Relaxed crystal structures

LiRh3Zn4 (I4/mmm), relaxed in r2SCAN:
{"group": "I4/mmm", "cell": {"a": 4.225, "c": 11.874}, "sites": [["Li", "2a", 0, 0, 0], ["Rh", "2b", 0, 0, 0.5], ["Rh", "4e", 0, 0, 0.2506], ["Zn", "8g", 0, 0.5, 0.1266]]}

Ni3Pt4Zn (I4/mmm), relaxed in r2SCAN:
{"group": "I4/mmm", "cell": {"a": 3.871, "c": 14.291}, "sites": [["Ni", "2a", 0, 0, 0], ["Ni", "4e", 0, 0, 0.2496], ["Pt", "8g", 0, 0.5, 0.127], ["Zn", "2b", 0, 0, 0.5]]}

Sr4Hg3Sb (I4/mmm), relaxed in r2SCAN:
{"group": "I4/mmm", "cell": {"a": 5.588, "c": 16.322}, "sites": [["Sr", "8g", 0, 0.5, 0.1279], ["Hg", "2a", 0, 0, 0], ["Hg", "4e", 0, 0, 0.2432], ["Sb", "2b", 0, 0, 0.5]]}

CePd5Al2 (I4/mmm), relaxed in r2SCAN:
{"group": "I4/mmm", "cell": {"a": 4.165, "c": 14.952}, "sites": [["Ce", "2a", 0, 0, 0], ["Pd", "2b", 0, 0, 0.5], ["Pd", "8g", 0, 0.5, 0.1466], ["Al", "4e", 0, 0, 0.2534]]}

LiSc4Pt3 (I4/mmm), relaxed in r2SCAN:
{"group": "I4/mmm", "cell": {"a": 4.69, "c": 12.965}, "sites": [["Li", "2a", 0, 0, 0], ["Sc", "8g", 0, 0.5, 0.1256], ["Pt", "2b", 0, 0, 0.5], ["Pt", "4e", 0, 0, 0.2346]]}

Sc4Ir3Zn (I4/mmm), relaxed in r2SCAN:
{"group": "I4/mmm", "cell": {"a": 4.535, "c": 13.173}, "sites": [["Sc", "8g", 0, 0.5, 0.1267], ["Ir", "2a", 0, 0, 0], ["Ir", "4e", 0, 0, 0.2513], ["Zn", "2b", 0, 0, 0.5]]}

LiY4Zn3 (I4/mmm), relaxed in r2SCAN:
{"group": "I4/mmm", "cell": {"a": 5.08, "c": 14.372}, "sites": [["Li", "2a", 0, 0, 0], ["Y", "8g", 0, 0.5, 0.1279], ["Zn", "2b", 0, 0, 0.5], ["Zn", "4e", 0, 0, 0.2472]]}
